Relaxed structures: I4/mmm RbAgO(100) on Fd-3m CoAl2O4(111)

1 cell of RbAgO(100) on 2 of CoAl2O4(111), with [001] along [10-1]; the film is strained by −0.7% and −0.9% in the plane and +0.6% along its normal. The learned potential PET-MAD placed the film on the substrate, for up to three pairs of terminations. DFT then relaxed up to 6 Å on each side of the interface, with the rest of the substrate held and the rest of the film rigid, and the same atoms of each slab alone.

The interface (16 Ag, 32 Al, 16 Co, 80 O and 16 Rb atoms), relaxed in r2SCAN+rVV10:
160
Lattice="5.7049 0 0 0 9.8811 0 0 0 56" pbc="T T F"
O 3.497 2.954 6.932
Co 3.977 4.38 8.044
Al 2.922 1.982 8.201
Co 0.014 0.036 8.878
O 1.588 1.062 9.061
O 4.103 0.99 9.194
O 4.412 5.747 9.253
O 0.009 8.125 9.285
O 2.784 8.288 9.359
O 2.813 3.254 9.471
O 5.609 3.371 9.457
Al 4.222 7.389 10.076
Al 2.874 0.005 10.309
Al 1.354 2.588 10.353
Al 1.383 7.635 10.365
Al 4.23 2.523 10.457
Al 5.468 4.9 10.461
O 0.082 6.554 11.197
O 2.8 1.614 11.307
O 2.814 6.805 11.378
O 4.119 8.982 11.42
O 5.681 1.839 11.457
O 1.177 4.081 11.491
O 1.576 9.065 11.481
O 4.347 4.019 11.606
Co 5.654 0.018 12.121
Co 2.751 5.017 12.091
Al 2.88 8.249 12.646
Al 5.691 3.296 12.72
Co 0.005 6.59 13.206
Co 2.846 1.641 13.252
O 1.263 2.565 13.908
O 4.442 2.565 13.908
O 0 4.752 13.908
O 1.59 7.505 13.908
O 4.115 7.505 13.908
O 2.852 9.692 13.908
O 0 0 14.042
O 2.852 4.941 14.042
Al 0 1.647 15.006
Al 1.426 4.117 15.006
Al 4.279 4.117 15.006
Al 2.852 6.587 15.006
Al 1.426 9.058 15.006
Al 4.279 9.058 15.006
O 0 3.294 15.97
O 2.852 8.234 15.97
O 1.263 0.729 16.104
O 4.442 0.729 16.104
O 2.852 3.482 16.104
O 1.59 5.67 16.104
O 4.115 5.67 16.104
O 0 8.423 16.104
Co 2.852 1.647 16.753
Co 0 6.587 16.753
Al 0 0 17.335
Al 2.852 4.941 17.335
Co 0 3.294 17.917
Co 2.852 8.234 17.917
O 0 1.458 18.566
O 1.59 4.212 18.566
O 4.115 4.212 18.566
O 2.852 6.399 18.566
O 1.263 9.152 18.566
O 4.442 9.152 18.566
O 2.852 1.647 18.7
O 0 6.587 18.7
Al 1.426 0.823 19.664
Al 4.279 0.823 19.664
Al 2.852 3.294 19.664
Al 1.426 5.764 19.664
Al 4.279 5.764 19.664
Al 0 8.234 19.664
O 0 0 20.628
O 2.852 4.941 20.628
O 2.852 0.189 20.762
O 1.59 2.376 20.762
O 4.115 2.376 20.762
O 0 5.129 20.762
O 1.263 7.316 20.762
O 4.442 7.316 20.762
Co 5.701 3.302 21.426
Co 2.86 8.232 21.454
Al 2.839 1.648 21.958
Al 0.025 6.569 22.016
Co 2.802 4.92 22.572
Co 5.597 9.806 22.578
O 1.492 0.933 23.077
O 4.021 0.867 23.221
O 2.828 3.083 23.235
O 4.449 5.746 23.177
O 1.251 5.84 23.246
O 5.66 8.005 23.293
O 5.644 3.302 23.384
O 2.923 8.265 23.453
Al 2.601 0.024 24.2
Al 1.379 2.44 24.228
Al 4.219 7.165 24.283
Al 4.197 2.371 24.353
Al 0.018 4.917 24.367
Al 1.395 7.415 24.544
O 5.685 1.667 25.242
O 2.72 1.543 25.261
O 5.64 6.534 25.313
O 2.863 6.665 25.328
O 1.55 9.057 25.41
O 1.251 3.952 25.481
O 4.427 3.877 25.601
Co 2.844 4.964 26.211
Al 0.051 2.985 26.455
Co 1.226 0.67 26.574
O 0.589 2.029 27.776
Rb 0.001 6.194 27.924
O 2.805 5.377 28.04
Ag 3.078 3.895 29.425
Ag 2.88 6.88 29.451
Rb 0.339 2.277 30.604
O 3.249 2.538 30.905
O 2.958 8.299 30.869
Rb 0.113 8.663 30.887
Ag 3.167 3.985 32.328
Ag 3.025 6.871 32.331
Rb 3.081 0.512 32.662
O 0.234 0.488 32.929
O 3.093 5.435 33.771
Rb 0.241 5.413 33.951
Ag 0.237 1.942 34.375
Ag 0.236 8.912 34.377
O 0.235 3.388 35.826
Rb 3.088 3.606 35.825
Rb 3.09 7.25 35.83
O 0.237 7.468 35.828
Ag 0.236 1.948 37.281
Ag 0.237 8.91 37.281
Rb 0.236 5.427 37.715
O 3.089 5.426 37.955
O 0.236 0.488 38.714
Rb 3.089 0.488 38.955
Ag 3.088 3.972 39.393
Ag 3.089 6.883 39.391
Rb 0.237 2.309 40.846
O 3.09 2.527 40.844
O 3.087 8.328 40.842
Rb 0.236 8.546 40.841
Ag 3.089 3.969 42.297
Ag 3.088 6.888 42.297
Rb 3.089 0.486 42.731
O 0.234 0.485 42.893
O 3.085 5.429 43.748
Rb 0.235 5.426 44.039
Ag 0.237 1.931 44.336
Ag 0.232 8.921 44.338
O 0.236 3.349 45.795
Rb 3.088 3.595 45.821
Rb 3.087 7.25 45.833
O 0.233 7.503 45.8
Ag 0.233 1.953 47.277
Ag 0.238 8.912 47.272
O 0.238 0.49 48.693
Rb 3.089 0.486 49.062

The strained slab of I4/mmm RbAgO(100) alone (16 Ag, 16 O and 16 Rb atoms), relaxed in r2SCAN+rVV10:
48
Lattice="5.7049 0 0 0 9.8811 0 0 0 34.56" pbc="T T F"
Rb 0.228 5.417 6.51
O 3.078 5.416 6.894
Ag 3.084 3.979 8.337
Ag 3.086 6.855 8.336
Rb 0.237 2.339 9.837
O 3.089 2.565 9.802
O 3.093 8.271 9.799
Rb 0.239 8.51 9.827
Ag 3.091 3.982 11.265
Ag 3.093 6.856 11.264
Rb 3.092 0.476 11.566
O 0.24 0.476 11.875
O 3.093 5.42 12.718
Rb 0.24 5.419 12.909
Ag 0.241 1.932 13.326
Ag 0.241 8.902 13.328
O 0.24 3.377 14.777
Rb 3.093 3.595 14.776
Rb 3.094 7.239 14.781
O 0.242 7.457 14.78
Ag 0.241 1.937 16.232
Ag 0.241 8.899 16.232
Rb 0.241 5.417 16.667
O 3.093 5.416 16.907
O 0.241 0.478 17.665
Rb 3.094 0.477 17.906
Ag 3.093 3.961 18.344
Ag 3.094 6.872 18.342
Rb 0.242 2.299 19.797
O 3.095 2.516 19.795
O 3.092 8.318 19.793
Rb 0.24 8.536 19.792
Ag 3.094 3.959 21.248
Ag 3.093 6.878 21.248
Rb 3.093 0.476 21.682
O 0.239 0.475 21.844
O 3.09 5.418 22.699
Rb 0.24 5.416 22.99
Ag 0.242 1.921 23.287
Ag 0.237 8.911 23.289
O 0.241 3.339 24.747
Rb 3.093 3.584 24.772
Rb 3.091 7.239 24.784
O 0.237 7.493 24.751
Ag 0.237 1.942 26.229
Ag 0.243 8.901 26.223
O 0.243 0.479 27.644
Rb 3.093 0.476 28.013

The interface (16 Ag, 32 Al, 16 Co, 80 O and 16 Rb atoms), relaxed in r2SCAN+rVV10:
160
Lattice="5.7049 0 0 0 9.8811 0 0 0 56" pbc="T T F"
O 0.634 7.899 6.942
Co 1.117 9.325 8.055
Al 0.065 6.923 8.212
Co 2.865 4.976 8.891
O 4.44 6 9.071
O 1.248 5.93 9.202
O 1.556 0.803 9.268
O 2.86 3.181 9.293
O 5.634 3.349 9.373
O 5.665 8.195 9.482
O 2.756 8.313 9.467
Al 1.367 2.448 10.086
Al 0.02 4.945 10.321
Al 4.235 2.695 10.378
Al 4.205 7.527 10.363
Al 1.376 7.465 10.467
Al 2.613 9.84 10.473
O 2.935 1.612 11.206
O 5.653 6.555 11.317
O 5.666 1.865 11.39
O 1.264 4.042 11.432
O 4.428 4.125 11.493
O 2.826 6.78 11.467
O 4.032 9.019 11.499
O 1.494 8.958 11.617
Co 5.603 0.077 12.101
Co 2.801 4.958 12.132
Al 0.027 3.308 12.658
Al 2.839 8.237 12.731
Co 2.858 1.649 13.216
Co 5.698 6.581 13.263
O 1.263 2.565 13.918
O 4.442 2.565 13.918
O 0 4.752 13.918
O 1.59 7.505 13.918
O 4.115 7.505 13.918
O 2.852 9.692 13.918
O 0 0 14.052
O 2.852 4.941 14.052
Al 0 1.647 15.016
Al 1.426 4.117 15.016
Al 4.279 4.117 15.016
Al 2.852 6.587 15.016
Al 1.426 9.058 15.016
Al 4.279 9.058 15.016
O 0 3.294 15.98
O 2.852 8.234 15.98
O 1.263 0.729 16.114
O 4.442 0.729 16.114
O 2.852 3.482 16.114
O 1.59 5.67 16.114
O 4.115 5.67 16.114
O 0 8.423 16.114
Co 2.852 1.647 16.763
Co 0 6.587 16.763
Al 0 0 17.345
Al 2.852 4.941 17.345
Co 0 3.294 17.927
Co 2.852 8.234 17.927
O 0 1.458 18.576
O 1.59 4.212 18.576
O 4.115 4.212 18.576
O 2.852 6.399 18.576
O 1.263 9.152 18.576
O 4.442 9.152 18.576
O 2.852 1.647 18.71
O 0 6.587 18.71
Al 1.426 0.823 19.674
Al 4.279 0.823 19.674
Al 2.852 3.294 19.674
Al 1.426 5.764 19.674
Al 4.279 5.764 19.674
Al 0 8.234 19.674
O 0 0 20.638
O 2.852 4.941 20.638
O 2.852 0.189 20.772
O 1.59 2.376 20.772
O 4.115 2.376 20.772
O 0 5.129 20.772
O 1.263 7.316 20.772
O 4.442 7.316 20.772
Co 2.849 8.243 21.436
Co 0.007 3.292 21.463
Al 2.877 1.628 22.025
Al 5.692 6.588 21.968
Co 2.748 4.866 22.588
Co 5.654 9.86 22.582
O 4.347 5.874 23.088
O 1.596 0.805 23.187
O 1.171 5.808 23.23
O 5.684 8.023 23.245
O 4.102 0.899 23.255
O 2.807 3.064 23.303
O 2.797 8.242 23.394
O 0.071 3.325 23.461
Al 5.456 4.965 24.209
Al 4.237 7.382 24.24
Al 1.365 2.223 24.294
Al 1.349 7.311 24.362
Al 2.872 9.858 24.377
Al 4.244 2.475 24.55
O 2.785 1.594 25.323
O 0.004 1.724 25.335
O 5.578 6.483 25.271
O 2.839 6.608 25.254
O 4.403 4.117 25.419
O 4.108 8.898 25.496
O 1.58 8.813 25.604
Co 0.01 0.025 26.218
Al 2.908 7.926 26.467
Co 4.086 5.612 26.583
O 3.457 6.972 27.786
Rb 2.959 1.257 27.931
O 0.067 0.454 28.043
Ag 0.14 1.966 29.443
Ag 0.351 8.858 29.427
Rb 3.319 7.265 30.614
O 0.238 3.392 30.855
Rb 3.096 3.778 30.86
O 0.528 7.507 30.91
Ag 0.312 1.966 32.318
Ag 0.453 8.96 32.328
Rb 0.362 5.48 32.658
O 3.221 5.467 32.92
O 0.384 0.535 33.763
Rb 3.235 0.513 33.942
Ag 3.225 4.011 34.369
Ag 3.226 6.922 34.366
Rb 0.374 2.348 35.821
O 3.227 2.566 35.82
O 3.224 8.367 35.817
Rb 0.372 8.585 35.816
Ag 3.226 4.008 37.272
Ag 3.225 6.927 37.273
Rb 3.225 0.525 37.707
O 0.373 0.525 37.947
O 3.225 5.468 38.706
Rb 0.373 5.467 38.946
Ag 0.373 1.981 39.382
Ag 0.372 8.951 39.384
O 0.371 3.426 40.833
Rb 3.225 3.644 40.832
Rb 3.226 7.289 40.837
O 0.374 7.506 40.836
Ag 0.372 1.987 42.289
Ag 0.373 8.948 42.288
Rb 0.373 5.466 42.723
O 3.223 5.465 42.884
O 0.369 0.527 43.74
Rb 3.224 0.525 44.03
Ag 3.221 4.019 44.329
Ag 3.226 6.911 44.327
Rb 0.371 2.348 45.824
O 3.222 2.602 45.792
O 3.225 8.329 45.787
Rb 0.372 8.574 45.812
Ag 3.227 4.01 47.264
Ag 3.221 6.932 47.269
O 3.227 5.469 48.684
Rb 0.373 5.466 49.053
